Relaxed structures: Fm-3m HfO2(110) on F-43m BeSe(110)

1 cell of HfO2(110) on 1 of BeSe(110), with [1-10] along [1-10]; the film is strained by +2.3% and +2.3% in the plane and −1.9% along its normal. The learned potential PET-MAD placed the film on the substrate, for up to three pairs of terminations. DFT then relaxed up to 6 Å on each side of the interface, with the rest of the substrate held and the rest of the film rigid, and the same atoms of each slab alone.

The interface (10 Be, 11 Hf, 22 O and 10 Se atoms), relaxed in r2SCAN+rVV10:
53
Lattice="3.6455 0 0 0 5.1555 0 0 0 50.4" pbc="T T F"
Se 0.002 1.208 7.243
Be 1.825 2.209 7.791
Be 0.003 0.011 9.121
Se 1.824 3.871 9.183
Se 0.001 1.28 10.99
Be 1.824 2.573 11.012
Be 0 0 12.811
Se 1.823 3.867 12.811
Se 0 1.289 14.634
Be 1.823 2.578 14.634
Be 0 0 16.457
Se 1.823 3.867 16.457
Se 0 1.289 18.28
Be 1.823 2.578 18.28
Be 3.645 0.003 20.12
Se 1.822 3.873 20.071
Be 1.821 2.557 21.839
Se 3.644 1.282 21.976
Se 1.819 3.875 23.604
Be 3.643 5.14 23.941
O 0.003 0.683 25.368
Hf 1.802 2.27 25.798
O 3.63 3.122 25.977
Hf 3.633 4.751 27.282
O 1.817 1.017 27.365
O 1.809 3.683 27.453
O 3.638 0.613 29.122
Hf 1.81 2.126 29.194
O 3.634 3.161 29.172
O 1.813 0.849 30.907
O 1.812 3.453 30.907
Hf 3.635 4.729 30.907
O 3.635 0.875 32.654
Hf 1.813 2.151 32.654
O 3.635 3.426 32.654
O 1.813 0.849 34.401
O 1.812 3.453 34.401
Hf 3.635 4.729 34.401
O 3.635 0.875 36.149
Hf 1.813 2.151 36.148
O 3.635 3.426 36.148
O 1.813 0.849 37.895
O 1.812 3.453 37.896
Hf 3.635 4.729 37.895
O 3.637 0.881 39.644
Hf 1.812 2.151 39.568
O 3.637 3.426 39.644
O 1.814 0.833 41.393
O 1.814 3.457 41.391
Hf 3.638 4.728 41.57
Hf 1.814 2.148 42.918
O 3.637 0.934 43.172
O 3.636 3.371 43.17

The strained slab of Fm-3m HfO2(110) alone (11 Hf and 22 O atoms), relaxed in r2SCAN+rVV10:
33
Lattice="3.6455 0 0 0 5.1555 0 0 0 32" pbc="T T F"
O 3.633 1.318 7.207
O 3.632 3.732 7.154
Hf 1.809 2.62 7.486
Hf 3.632 5.13 8.707
O 1.81 1.342 9.012
O 1.809 3.99 8.957
O 3.633 0.52 10.766
O 3.63 3.054 10.934
Hf 1.806 2.083 10.962
O 1.808 0.816 12.602
O 1.808 3.42 12.602
Hf 3.631 4.696 12.602
O 3.631 0.842 14.349
Hf 1.808 2.118 14.349
O 3.631 3.394 14.349
O 1.808 0.816 16.096
O 1.808 3.42 16.096
Hf 3.631 4.696 16.096
O 3.631 0.842 17.843
Hf 1.808 2.118 17.843
O 3.631 3.394 17.843
O 1.808 0.816 19.59
O 1.808 3.42 19.59
Hf 3.631 4.696 19.59
O 3.633 0.848 21.339
Hf 1.808 2.118 21.263
O 3.633 3.393 21.338
O 1.81 0.8 23.087
O 1.81 3.424 23.086
Hf 3.633 4.695 23.265
Hf 1.81 2.116 24.613
O 3.632 0.901 24.867
O 3.632 3.338 24.865
